Relaxed crystal structures

SiTe (P-3m1), relaxed in r2SCAN+rVV10:
{"group": "P-3m1", "cell": {"a": 3.823, "c": 8.637}, "sites": [["Si", "2c", 0, 0, 0.1445], ["Te", "2d", "1/3", "2/3", 0.319]]}
